Relaxed structures from a DFT study of these cases:
- an O vacancy with added 2 H near the interface of amorphous Al2O3 on amorphous InGa3Zn2O8
- an O vacancy near the interface of amorphous Al2O3 on amorphous InGa3Zn2O8

They can include metastable forms and reference structures, such as a clean host or a free molecule. Learned potentials proposed many of the starting structures, and made any amorphous part.

A periodic cell (Al52Ga30H2In10O157Zn20, charge +2), relaxed in r2SCAN:
271
Lattice="11 0 0 0 11 0 0 0 25.3497" pbc="T T T"
O 7.867 9.386 0.218
Ga 8.328 3.945 0.315
O 0.294 9.918 0.31
In 2.53 3.898 0.453
O 5.568 7.19 0.635
Zn 7.523 0.32 0.673
Zn 3.621 0.655 0.702
Ga 9.586 9.113 0.943
Ga 5.536 5.247 0.978
Ga 3.445 7.346 1.029
O 8.961 5.509 1.132
O 5.816 3.21 1.21
O 3.682 5.468 1.174
O 1.526 7.74 1.225
In 0.006 6.21 1.288
O 9.002 2.848 1.639
O 3.011 2.274 1.674
Zn 10.941 2.878 1.725
O 3.304 10.062 1.717
O 0.378 1.002 1.801
Zn 1.446 9.703 1.935
O 8.976 10.574 2.134
O 6.258 0.358 2.177
O 0.808 4.468 2.326
O 9.855 7.813 2.33
Ga 6.028 2.102 2.626
O 6.001 5.526 2.807
Zn 8.293 6.408 2.759
O 3.947 7.797 2.802
O 7.242 8.006 3.057
Ga 10.268 0.394 3.175
Zn 8.719 3.644 3.334
Ga 5.629 7.29 3.402
Ga 3.868 9.841 3.441
Ga 2.814 2.006 3.454
In 7.282 10.018 3.457
O 0.359 9.842 3.604
O 4.63 2.553 3.857
Zn 4.75 4.589 3.906
O 0.9 6.707 3.869
O 7.259 2.46 3.952
Ga 10.682 8.086 3.97
O 2.89 0.332 4.111
Ga 1.249 4.798 4.09
O 9.97 1.884 4.289
O 8.704 5.251 4.298
Zn 2.747 7.129 4.308
O 5.425 9.729 4.402
O 1.743 2.933 4.583
O 3.081 5.22 4.682
O 8.643 10.693 4.932
O 2.948 8.893 5.025
Zn 1.613 10.34 5.089
Ga 8.263 1.522 5.227
O 5.198 7.195 5.216
Ga 5.431 2.439 5.566
O 5.847 4.247 5.637
O 10.026 8.038 5.653
O 0.482 4.678 5.827
Zn 10.654 2.897 5.891
Ga 4.603 8.825 5.979
O 6.598 1.133 6.111
In 7.758 4.99 6.176
Zn 4.745 5.841 6.45
O 8.7 2.865 6.522
In 2.395 3.859 6.541
Zn 10.713 6.328 6.569
O 3.975 2.388 6.729
In 9.073 9.588 6.703
O 0.6 10.344 6.67
O 4.474 10.423 7
O 7.044 9.158 7.188
O 0.909 2.419 7.449
O 9.134 5.763 7.442
O 1.315 7.065 7.395
Ga 6.255 10.797 7.383
Zn 1.664 0.621 7.6
O 6.29 5.95 7.68
Ga 0.847 8.762 7.695
O 3.572 5.076 7.764
O 4.193 7.996 7.779
O 8.826 0.257 8.113
Ga 4.413 1.884 8.438
O 10.13 8.904 8.448
In 7.987 2.204 8.498
O 6.091 1.143 8.703
Zn 2.801 6.681 8.684
In 6.153 7.801 8.748
Ga 3.832 9.726 8.681
O 3.095 0.729 8.91
O 2.014 9.462 8.891
Ga 5.466 4.808 8.99
Ga 0.329 2.65 9.224
O 7.137 3.983 9.224
Zn 8.823 5.064 9.179
O 9.626 3.195 9.546
O 4.489 3.274 9.628
O 5.452 9.67 9.609
O 1.549 3.917 9.797
Ga 9.527 10.927 9.831
O 0.161 0.884 9.925
Ga 9.535 7.929 9.862
O 4.88 6.264 10.007
O 7.773 7.485 9.975
O 10.083 6.233 10.218
Zn 1.796 10.933 10.299
Zn 6.231 0.194 10.585
O 8.15 0.99 10.609
O 2.053 6.847 10.582
Ga 3.045 3.311 10.734
O 9.785 9.454 11.012
In 0.665 5.343 11.146
O 2.908 9.771 11.308
O 2.407 1.766 11.523
Zn 7.885 6.338 11.525
In 8.983 2.639 11.669
Ga 4.464 6.225 11.799
Ga 2.188 8.21 11.832
O 3.515 4.574 12.027
O 5.234 0.918 12.051
O 0.007 3.403 12.078
O 8.579 4.694 12.11
Zn 3.52 0.204 12.439
O 6.146 6.557 12.488
Ga 0.904 1.612 12.675
Ga 9.826 8.995 12.838
O 3.538 7.427 12.901
O 0.632 8.267 12.95
O 8.647 7.583 12.992
O 10.075 1.226 13.05
O 7.332 2.783 13.251
O 0.695 5.597 13.272
O 1.769 0.092 13.446
Ga 6.853 7.933 13.514
Ga 6.154 1.332 13.598
O 6.952 9.713 13.612
Zn 3.188 3.721 13.668
Al 8.089 4.307 13.734
H 5.65 3.433 13.782
Al 0.154 4.041 13.83
O 1.453 2.804 14.028
O 4.948 2.902 14.209
Al 0.674 7.045 14.242
O 9.839 9.893 14.457
O 9.575 3.916 14.589
Al 3.756 7.489 14.71
Ga 9.78 0.744 14.806
O 7.483 5.587 14.816
O 4.166 5.691 15.042
O 3.411 9.317 15.005
O 5.77 7.603 15.08
Al 2.017 10.481 15.062
Al 6.834 10.607 15.089
O 2.083 6.906 15.243
O 10.359 7.241 15.381
O 3.05 3.58 15.733
Al 5.828 5.862 15.668
Al 8.757 6.543 15.787
O 8.278 0.336 15.913
Al 1.494 2.552 15.887
O 0.726 4.349 15.859
Al 2.463 5.283 15.915
O 2.314 0.97 15.978
O 10.698 1.908 16.011
Al 4.678 3.084 16.013
Al 10.042 8.944 16.022
O 8.298 8.263 16.119
O 0.749 9.673 16.056
Al 9.942 3.647 16.396
O 5.873 9.853 16.387
O 5.864 4.218 16.527
Al 4.182 9.403 16.618
Al 6.622 8.245 16.791
O 8.239 2.928 16.877
O 9.081 5.226 16.938
O 4.197 7.717 17.074
O 4.521 1.783 17.178
O 6.795 6.413 17.172
H 5.402 1.239 17.291
Al 7.434 4.446 17.346
Al 8.108 1.285 17.429
O 3.032 10.216 17.576
O 2.627 5.405 17.651
Al 2.798 1.01 17.818
O 1.71 2.604 17.797
Al 1.284 9.654 17.765
O 6.559 0.93 18.134
O 10.291 9.139 18.094
O 10.469 3.52 18.216
Al 3.006 7.06 18.203
O 1.53 8.016 18.298
Al 1.299 4.387 18.414
O 9.481 0.861 18.469
Al 0.059 1.835 18.505
O 6.918 8.53 18.52
O 1.053 0.245 18.564
O 0.227 5.79 18.609
Al 9.582 5.109 18.964
Al 7.344 6.817 18.97
Al 10.863 7.486 18.993
O 7.623 4.79 19.077
O 9.092 6.906 19.109
Al 5.407 1.56 19.343
Al 9.563 10.29 19.33
O 3.674 1.023 19.479
O 4.715 9.287 19.664
O 3.556 6.776 19.835
Al 6.443 9.746 19.76
O 1.968 4.261 20.118
O 6.057 6.418 20.134
O 0.584 1.921 20.23
O 8.104 10.173 20.246
O 6.164 2.873 20.258
Al 1.048 0.184 20.487
O 5.864 0.383 20.593
Al 6.264 4.675 20.588
O 2.216 9.836 20.593
Al 3.887 10.536 20.618
O 9.913 4.763 20.68
O 0.29 7.541 20.721
Al 4.929 7.77 20.676
O 10.542 10.331 20.777
Al 3.035 5.481 20.885
Al 1.381 3.033 21.281
O 4.474 4.561 21.385
O 6.427 8.709 21.363
Al 6.779 1.692 21.64
Al 0.147 5.869 21.568
Al 1.827 8.205 21.574
O 3.669 8.231 21.924
Al 7.772 9.664 21.947
O 8.436 2.382 22.011
O 1.892 6.26 21.975
Al 9.019 4.251 22.141
O 7.328 4.891 22.06
O 1.081 0.469 22.277
O 2.783 2.457 22.252
O 0.454 3.955 22.426
O 4.014 10.987 22.435
Al 10.73 10.24 22.632
Al 4.245 3.37 22.676
O 7.111 0.131 22.792
O 9.874 6.002 22.832
O 9.224 9.098 22.771
O 5.739 2.45 22.881
Al 2.572 0.834 23.05
O 0.931 8.892 23.064
O 5.119 6.424 23.268
Al 6.677 5.786 23.45
Al 4.275 7.897 23.519
Al 5.451 10.827 23.517
Al 8.838 1.796 23.647
Al 9.347 7.487 23.582
O 10.1 0.575 23.951
O 9.356 3.635 23.995
O 7.658 7.158 24.011
Al 0.132 3.992 24.121
O 5.487 9.139 24.064
O 4.121 3.497 24.434
O 2.186 0.544 24.706
O 2.959 8.01 24.661
Al 5.767 2.591 24.787
O 6.713 4.631 24.843
Al 1.141 8.416 24.815
O 5.191 0.853 24.923
O 7.592 1.958 24.903
O 0.988 5.207 25.021
O 10.365 7.725 25.006
O 0.629 2.624 25.126
Al 6.655 8.222 25.059
Al 0.499 0.768 25.29

A periodic cell (Al52Ga30H2In10O157Zn20, charge +2), relaxed in r2SCAN:
271
Lattice="11 0 0 0 11 0 0 0 25.3497" pbc="T T T"
O 7.873 9.372 0.205
Ga 8.316 3.924 0.292
O 0.3 9.909 0.3
In 2.528 3.881 0.426
O 5.558 7.157 0.589
Zn 7.56 0.321 0.659
Zn 3.633 0.658 0.709
Ga 9.591 9.099 0.937
Ga 5.535 5.228 0.958
Ga 3.432 7.319 1.032
O 8.94 5.495 1.105
O 5.826 3.208 1.188
O 3.679 5.443 1.172
O 1.521 7.729 1.229
In 10.992 6.194 1.282
O 8.989 2.836 1.628
O 3.02 2.282 1.672
Zn 10.932 2.872 1.729
O 3.304 10.074 1.726
O 0.38 0.997 1.795
Zn 1.45 9.7 1.933
O 6.268 0.354 2.135
O 8.987 10.565 2.115
O 0.78 4.469 2.336
O 9.852 7.794 2.325
Ga 6.029 2.09 2.603
Zn 8.284 6.398 2.746
O 6.005 5.524 2.784
O 3.948 7.796 2.788
O 7.231 8.009 3.009
Ga 10.277 0.376 3.171
Zn 8.7 3.634 3.326
Ga 5.627 7.287 3.381
In 7.28 10.019 3.429
Ga 2.816 2.003 3.452
Ga 3.857 9.857 3.454
O 0.365 9.829 3.607
O 4.642 2.534 3.847
O 7.254 2.424 3.947
Zn 4.756 4.569 3.872
O 0.93 6.719 3.878
Ga 10.689 8.074 3.959
O 2.853 0.333 4.118
Ga 1.267 4.812 4.085
O 9.982 1.872 4.273
O 8.703 5.243 4.284
Zn 2.773 7.143 4.321
O 5.429 9.772 4.39
O 1.753 2.948 4.57
O 3.108 5.225 4.671
O 8.646 10.678 4.905
O 2.966 8.911 5.033
Zn 1.604 10.334 5.131
Ga 8.29 1.51 5.223
O 5.205 7.231 5.194
Ga 5.483 2.442 5.548
O 5.881 4.259 5.592
O 9.984 7.985 5.617
O 0.507 4.688 5.823
Zn 10.679 2.906 5.86
Ga 4.637 8.865 5.98
O 6.65 1.159 6.166
In 7.774 5.012 6.18
Zn 4.767 5.835 6.38
O 8.735 2.878 6.489
In 2.419 3.834 6.528
Zn 10.723 6.324 6.552
O 4.033 2.423 6.713
In 9.071 9.549 6.667
O 0.523 10.282 6.672
O 4.519 10.459 6.999
O 7.035 9.138 7.181
O 0.919 2.432 7.426
O 1.305 7.05 7.436
Ga 6.3 10.8 7.433
O 9.15 5.779 7.46
O 6.28 5.99 7.638
Zn 1.488 0.569 7.73
O 3.612 5.079 7.728
O 4.181 8.05 7.776
Ga 0.821 8.737 7.752
O 8.766 0.219 8.069
Ga 4.412 1.896 8.424
In 7.973 2.2 8.438
O 10.073 8.832 8.446
Zn 2.861 6.707 8.643
O 6.086 1.16 8.735
Ga 3.827 9.787 8.669
In 6.131 7.813 8.751
O 3.094 0.746 8.893
Ga 5.41 4.814 8.913
O 1.991 9.527 8.885
O 7.088 3.98 9.099
Ga 0.315 2.696 9.191
Zn 8.757 5.06 9.167
O 9.593 3.188 9.492
O 4.462 3.282 9.629
O 5.457 9.71 9.618
O 0.184 0.845 9.704
O 1.569 3.921 9.782
Ga 9.526 10.904 9.767
O 4.822 6.287 9.937
Ga 9.423 7.873 9.854
O 7.691 7.351 10.016
Zn 1.843 0.029 10.341
O 9.945 6.19 10.373
O 2.048 6.936 10.534
Zn 6.238 0.248 10.621
O 8.173 0.967 10.578
Ga 3.04 3.308 10.768
O 9.718 9.423 10.954
In 0.712 5.419 11.072
O 2.955 9.823 11.304
O 2.396 1.745 11.521
In 9.033 2.58 11.628
Zn 7.872 6.164 11.616
Ga 4.445 6.284 11.726
Ga 2.183 8.279 11.808
O 10.858 3.614 11.926
O 3.505 4.63 11.998
O 5.32 1.062 12.122
O 7.999 4.345 12.223
Zn 3.672 0.186 12.47
O 6.093 6.6 12.468
O 10.283 1.181 12.828
Ga 1.087 1.513 12.837
Ga 9.793 8.982 12.761
O 3.513 7.455 12.877
O 0.627 8.308 12.921
O 8.605 7.555 12.984
O 0.773 5.631 13.232
O 1.981 0.049 13.53
Ga 6.815 7.94 13.489
Al 0.1 4.08 13.605
O 6.818 9.717 13.599
Zn 3.822 4.067 13.74
Ga 6.094 1.486 13.78
O 7.987 2.197 13.751
Al 7.985 4.033 13.943
O 1.321 2.885 14.036
Al 0.709 7.059 14.198
O 9.738 10.016 14.281
O 5.407 3.135 14.386
Ga 9.482 0.989 14.534
O 9.65 4.173 14.595
Al 3.748 7.482 14.672
O 7.423 5.46 14.918
O 4.194 5.7 15.002
O 5.788 7.621 15.124
O 3.417 9.259 15.07
Al 6.745 10.598 15.07
O 2.093 6.877 15.24
Al 2.038 10.456 15.166
O 10.342 7.283 15.261
O 3.102 3.561 15.643
Al 8.785 6.503 15.723
Al 1.462 2.576 15.845
Al 5.817 5.883 15.755
Al 9.972 9.019 15.758
O 8.229 0.264 15.895
O 10.555 1.967 15.882
Al 2.447 5.249 15.932
O 2.281 0.99 16.018
Al 4.755 3.159 16.045
O 0.657 9.675 16.046
O 8.312 8.271 16.059
O 0.795 4.345 16.159
Al 9.976 3.7 16.394
O 5.838 9.889 16.489
Al 4.141 9.307 16.695
H 4.94 1.063 16.795
O 8.164 2.96 16.819
O 5.745 4.349 16.799
Al 6.675 8.249 16.813
O 9.101 5.255 16.962
O 4.247 7.647 17.144
O 6.858 6.465 17.21
Al 8.248 1.3 17.332
O 4.574 1.829 17.271
Al 7.431 4.502 17.366
O 2.943 10.184 17.53
H 6.361 -0.001 17.55
O 2.69 5.378 17.659
O 1.66 2.567 17.817
Al 1.149 9.602 17.793
Al 2.639 0.965 17.869
O 6.699 0.744 18.121
O 10.393 3.491 18.243
Al 3.009 7.021 18.235
Al 1.27 4.39 18.303
O 1.538 7.975 18.283
O 10.341 9.139 18.274
O 9.487 0.861 18.496
O 6.976 8.578 18.535
O 1.021 0.232 18.594
Al 0.037 1.852 18.584
O 0.22 5.781 18.619
Al 9.584 5.1 18.998
Al 7.37 6.843 18.999
Al 10.863 7.475 19.036
O 7.645 4.789 19.1
Al 5.345 1.529 19.219
O 9.101 6.897 19.182
O 3.632 0.965 19.445
Al 9.555 10.293 19.401
O 4.723 9.25 19.665
Al 6.45 9.706 19.835
O 3.544 6.773 19.872
O 6.155 2.83 20.127
O 1.949 4.251 20.071
O 6.055 6.418 20.117
O 0.575 1.897 20.284
O 8.096 10.181 20.314
Al 1.039 0.16 20.536
O 5.835 0.377 20.515
Al 6.263 4.651 20.525
O 2.197 9.807 20.589
Al 3.87 10.494 20.616
O 9.931 4.726 20.704
Al 4.918 7.732 20.712
O 0.309 7.502 20.758
O 10.52 10.352 20.849
Al 3.024 5.442 20.863
Al 1.4 3.045 21.264
O 4.48 4.523 21.328
O 6.428 8.687 21.397
Al 6.756 1.668 21.571
Al 0.173 5.824 21.6
Al 1.832 8.174 21.593
O 3.666 8.263 21.94
O 8.412 2.361 21.971
O 7.307 4.87 22.022
O 1.926 6.231 21.994
Al 7.778 9.642 21.998
Al 8.987 4.23 22.125
O 2.795 2.438 22.223
O 1.103 0.431 22.318
O 0.52 3.973 22.436
O 4.022 10.98 22.42
Al 4.25 3.359 22.641
Al 10.735 10.222 22.675
O 7.087 0.124 22.771
O 5.741 2.442 22.825
O 9.227 9.076 22.811
O 9.878 5.97 22.85
Al 2.592 0.833 23.06
O 0.933 8.863 23.079
O 5.117 6.432 23.181
Al 6.664 5.775 23.411
Al 4.277 7.891 23.525
Al 5.444 10.82 23.515
Al 8.822 1.778 23.61
Al 9.35 7.455 23.594
O 10.088 0.567 23.952
O 9.353 3.608 23.956
O 7.65 7.138 23.995
Al 0.124 3.992 24.112
O 5.489 9.135 24.072
O 4.126 3.5 24.399
O 2.198 0.559 24.717
O 2.962 7.987 24.668
Al 5.772 2.597 24.751
O 6.7 4.607 24.798
Al 1.144 8.396 24.823
O 5.173 0.87 24.895
O 7.588 1.951 24.877
O 0.982 5.201 25.022
O 10.364 7.706 25.016
O 0.62 2.625 25.123
Al 6.661 8.208 25.055
Al 0.503 0.768 25.288

A periodic cell (Al52Ga30H2In10O157Zn20, charge +2), relaxed in r2SCAN:
271
Lattice="11 0 0 0 11 0 0 0 25.3497" pbc="T T T"
O 7.873 9.377 0.195
Ga 8.323 3.919 0.274
O 0.292 9.911 0.287
In 2.526 3.888 0.421
O 5.57 7.172 0.604
Zn 7.549 0.321 0.653
Zn 3.62 0.664 0.689
Ga 5.538 5.236 0.948
Ga 9.587 9.101 0.928
Ga 3.436 7.33 1.015
O 8.941 5.493 1.097
O 5.825 3.21 1.183
O 3.68 5.455 1.155
O 1.52 7.731 1.209
In 10.989 6.197 1.26
O 8.992 2.838 1.618
O 3.01 2.283 1.668
Zn 10.937 2.874 1.712
O 3.293 10.089 1.727
O 0.373 0.995 1.778
Zn 1.441 9.701 1.921
O 6.271 0.36 2.141
O 8.983 10.564 2.114
O 0.781 4.476 2.324
O 9.856 7.797 2.319
Ga 6.032 2.098 2.6
Zn 8.284 6.402 2.732
O 6.004 5.529 2.779
O 3.946 7.806 2.778
O 7.239 8.012 3.026
Ga 10.277 0.38 3.16
Zn 8.704 3.648 3.308
Ga 5.626 7.295 3.37
In 7.281 10.023 3.434
Ga 2.815 2.005 3.45
Ga 3.85 9.867 3.451
O 0.362 9.832 3.605
O 4.641 2.543 3.844
O 7.259 2.444 3.942
Zn 4.758 4.58 3.872
O 0.925 6.725 3.881
Ga 10.683 8.078 3.96
O 2.846 0.338 4.13
Ga 1.262 4.817 4.074
O 9.988 1.874 4.269
O 8.712 5.253 4.276
Zn 2.774 7.145 4.3
O 5.424 9.77 4.385
O 1.749 2.954 4.566
O 3.104 5.228 4.663
O 8.647 10.684 4.909
O 2.959 8.908 5.032
Zn 1.593 10.324 5.135
Ga 8.295 1.52 5.213
O 5.202 7.231 5.188
Ga 5.485 2.454 5.542
O 5.884 4.272 5.596
O 10.008 8.005 5.638
O 0.51 4.698 5.819
Zn 10.689 2.91 5.854
Ga 4.629 8.861 5.973
O 6.65 1.162 6.14
In 7.785 5.015 6.169
Zn 4.777 5.849 6.395
O 8.739 2.888 6.486
In 2.429 3.852 6.517
Zn 10.732 6.328 6.556
O 4.036 2.433 6.71
In 9.091 9.572 6.682
O 0.526 10.279 6.694
O 4.528 10.455 6.99
O 7.061 9.152 7.203
O 0.934 2.448 7.429
Ga 6.307 10.812 7.408
O 9.149 5.792 7.456
O 1.272 7.048 7.512
Zn 1.499 0.584 7.722
O 3.61 5.095 7.73
O 6.29 5.997 7.656
O 4.192 8.049 7.78
Ga 0.807 8.744 7.797
O 8.794 0.247 8.062
Ga 4.418 1.907 8.42
In 7.996 2.213 8.444
O 10.067 8.899 8.538
O 6.098 1.173 8.712
Zn 2.866 6.712 8.676
Ga 3.841 9.79 8.662
In 6.145 7.827 8.764
O 3.108 0.743 8.881
Ga 5.423 4.825 8.928
O 2.011 9.52 8.899
O 7.103 3.988 9.125
Ga 0.34 2.706 9.196
Zn 8.761 5.082 9.162
O 9.619 3.21 9.498
O 4.468 3.294 9.623
O 5.461 9.721 9.626
O 0.204 0.85 9.702
O 1.581 3.938 9.815
Ga 9.557 10.884 9.76
Ga 9.416 7.908 9.946
O 4.806 6.291 9.952
O 7.685 7.371 10.062
Zn 1.855 0.011 10.33
O 9.918 6.197 10.422
Zn 6.263 0.265 10.591
O 8.195 0.969 10.561
O 2.034 6.94 10.587
Ga 3.066 3.327 10.787
O 9.726 9.45 11.046
In 0.696 5.42 11.1
O 2.961 9.814 11.315
O 2.421 1.745 11.496
In 9.062 2.574 11.615
Zn 7.908 6.133 11.645
Ga 4.457 6.278 11.749
Ga 2.184 8.284 11.863
O 10.874 3.599 11.959
O 5.332 1.141 12.061
O 3.565 4.603 12.05
O 7.993 4.298 12.252
Zn 3.703 0.214 12.418
O 6.12 6.556 12.481
O 10.317 1.108 12.771
Ga 1.115 1.507 12.804
O 3.54 7.463 12.9
Ga 9.808 9.031 12.875
O 8.632 7.58 13.034
O 0.631 8.33 13.009
O 0.746 5.639 13.258
O 2.025 0.055 13.505
Ga 6.83 7.912 13.483
O 6.751 9.692 13.544
Al 0.126 4.069 13.646
Ga 6.098 1.54 13.724
O 8.023 2.131 13.778
Zn 3.95 4.045 13.79
O 1.329 2.844 14.032
Al 7.99 3.993 13.976
Al 0.693 7.046 14.256
Ga 9.558 0.997 14.486
O 5.497 3.121 14.516
O 9.757 10.04 14.463
O 9.654 4.093 14.597
Al 3.76 7.483 14.701
O 7.451 5.448 14.919
O 4.213 5.708 14.998
Al 6.404 10.589 14.951
O 5.833 7.606 15.129
O 3.475 9.27 15.086
Al 2.111 10.473 15.137
O 2.107 6.865 15.255
O 10.347 7.242 15.369
O 3.149 3.54 15.631
Al 5.839 5.853 15.739
Al 1.514 2.561 15.831
Al 8.728 6.535 15.829
O 8.039 0.235 15.929
O 10.543 1.911 15.871
Al 2.479 5.22 15.911
O 2.338 0.989 16.006
Al 10.128 8.951 15.958
O 0.803 9.63 16.032
O 0.807 4.317 16.091
O 8.344 8.372 16.11
H 8.338 10.323 16.112
Al 4.756 3.061 16.217
Al 9.994 3.668 16.379
O 5.811 9.868 16.47
Al 4.142 9.312 16.743
O 8.12 2.923 16.8
O 5.742 4.375 16.827
Al 6.674 8.264 16.796
O 9.108 5.203 16.964
O 4.247 7.632 17.127
O 6.956 6.482 17.157
Al 8.147 1.322 17.428
Al 7.428 4.474 17.373
H 6.197 0.145 17.478
O 4.47 1.939 17.535
O 2.693 5.355 17.642
O 2.999 10.225 17.59
O 1.648 2.565 17.79
Al 1.26 9.636 17.785
Al 2.795 1.052 17.855
O 10.322 9.132 18.086
O 6.636 0.708 18.16
O 10.381 3.457 18.216
Al 3.009 6.996 18.215
Al 1.296 4.362 18.309
O 1.546 7.979 18.263
O 9.472 0.829 18.439
Al 0.051 1.823 18.546
O 6.958 8.577 18.52
O 1.006 0.223 18.57
O 0.234 5.753 18.578
Al 9.591 5.085 18.963
Al 7.386 6.855 18.989
Al 10.892 7.448 18.984
O 7.653 4.798 19.095
O 9.126 6.909 19.115
Al 5.214 1.594 19.201
Al 9.572 10.263 19.338
O 3.509 0.969 19.593
O 4.715 9.271 19.63
O 3.547 6.766 19.849
Al 6.437 9.774 19.779
O 6.129 2.852 20.124
O 1.957 4.243 20.066
O 6.059 6.426 20.09
O 0.554 1.895 20.257
O 8.107 10.195 20.259
Al 1.075 0.157 20.477
O 5.801 0.411 20.499
Al 6.253 4.659 20.521
O 2.188 9.758 20.57
Al 3.853 10.482 20.629
O 9.923 4.738 20.675
O 0.308 7.49 20.709
Al 4.927 7.757 20.663
O 10.551 10.312 20.773
Al 3.025 5.446 20.858
Al 1.392 3.027 21.249
O 4.476 4.54 21.341
O 6.425 8.716 21.347
Al 6.726 1.69 21.534
Al 0.165 5.823 21.578
Al 1.832 8.167 21.564
O 8.395 2.372 21.943
O 3.681 8.248 21.912
Al 7.777 9.659 21.948
O 7.304 4.883 22.011
O 1.916 6.237 21.975
Al 8.982 4.23 22.102
O 2.779 2.45 22.24
O 1.11 0.421 22.267
O 0.502 3.97 22.408
O 4.012 10.963 22.431
Al 4.24 3.365 22.646
Al 10.741 10.216 22.617
O 7.094 0.136 22.745
O 5.73 2.442 22.822
O 9.875 5.98 22.825
O 9.225 9.08 22.761
Al 2.583 0.831 23.043
O 0.925 8.854 23.052
O 5.114 6.425 23.224
Al 6.667 5.776 23.41
Al 4.28 7.899 23.506
Al 5.451 10.826 23.501
Al 8.801 1.762 23.575
Al 9.349 7.467 23.567
O 10.089 0.566 23.907
O 9.346 3.607 23.934
O 7.654 7.143 23.982
Al 0.119 3.983 24.09
O 5.497 9.137 24.051
O 4.126 3.499 24.405
O 2.183 0.554 24.698
Al 5.77 2.594 24.748
O 2.964 8.007 24.652
O 6.705 4.609 24.796
Al 1.141 8.403 24.802
O 5.179 0.864 24.894
O 7.589 1.949 24.865
O 0.977 5.194 25.003
O 10.358 7.712 24.997
Al 6.663 8.211 25.039
O 0.612 2.621 25.107
Al 0.489 0.765 25.265
